Relaxed crystal structures

Au3InBi2 (Cmcm), relaxed in r2SCAN+rVV10:
{"group": "Cmcm", "cell": {"a": 13.521, "b": 7.731, "c": 5.556}, "sites": [["Au", "4a", 0, 0, 0], ["Au", "8e", 0.3472, 0, 0], ["In", "4c", 0, 0.3236, 0.25], ["Bi", "8g", 0.1699, 0.8343, 0.25]]}

Au3InBi2 (R-3m), relaxed in r2SCAN+rVV10:
{"group": "R-3m", "cell": {"a": 5.813, "c": 13.714}, "sites": [["In", "3a", 0, 0, 0], ["Au", "9d", 0.5, 0, 0.5], ["Bi", "6c", 0, 0, 0.3609]]}

Na2Au3Bi5 (Cmc21), relaxed in r2SCAN+rVV10:
{"group": "Cmc2_1", "cell": {"a": 4.591, "b": 29.426, "c": 7.771}, "sites": [["Na", "4a", 0, 0.0207, 0], ["Na", "4a", 0, 0.3364, 0.0784], ["Au", "4a", 0, 0.1087, 0.7707], ["Au", "4a", 0, 0.2792, 0.5819], ["Au", "4a", 0, 0.4617, 0.7941], ["Bi", "4a", 0, 0.0951, 0.3561], ["Bi", "4a", 0, 0.2052, 0.8525], ["Bi", "4a", 0, 0.2073, 0.3066], ["Bi", "4a", 0, 0.3836, 0.5367], ["Bi", "4a", 0, 0.4483, 0.1809]]}

BaBiAs2 (C2/m), relaxed in r2SCAN+rVV10:
{"group": "C2/m", "cell": {"a": 10.318, "b": 8.062, "c": 6.327, "beta": 111.97}, "sites": [["Ba", "4i", 0.1497, 0, 0.3146], ["Bi", "4i", 0.4911, 0, 0.7602], ["As", "8j", 0.1559, 0.2221, 0.8153]]}

BaBiAs2 (C2/m), relaxed in r2SCANh:
{"group": "C2/m", "cell": {"a": 10.402, "b": 8.148, "c": 6.368, "beta": 112.1}, "sites": [["Ba", "4i", 0.1505, 0, 0.3141], ["Bi", "4i", 0.4946, 0, 0.7643], ["As", "8j", 0.1552, 0.2254, 0.8164]]}

KNa2Au3Bi2 (R-3m), no spin, relaxed in r2SCAN+rVV10:
{"group": "R-3m", "cell": {"a": 5.794, "c": 21.792}, "sites": [["K", "3a", 0, 0, 0], ["Na", "6c", 0, 0, 0.4271], ["Au", "9d", 0.5, 0, 0.5], ["Bi", "6c", 0, 0, 0.2699]]}

Au2Bi (Fd-3m), relaxed in r2SCAN+rVV10:
{"group": "Fd-3m", "origin": 2, "cell": {"a": 7.979}, "sites": [["Bi", "8b", 0.375, 0.375, 0.375], ["Au", "16c", 0, 0, 0]]}

Na2Au3Bi5 (Ibam), relaxed in r2SCAN+rVV10:
{"group": "Ibam", "cell": {"a": 10.907, "b": 13.288, "c": 7.902}, "sites": [["Na", "8j", 0.2721, 0.3325, 0], ["Au", "8j", 0.0843, 0.146, 0], ["Au", "4b", 0.5, 0, 0.25], ["Bi", "4a", 0, 0, 0.25], ["Bi", "8g", 0, 0.2829, 0.25], ["Bi", "8j", 0.3296, 0.072, 0]]}
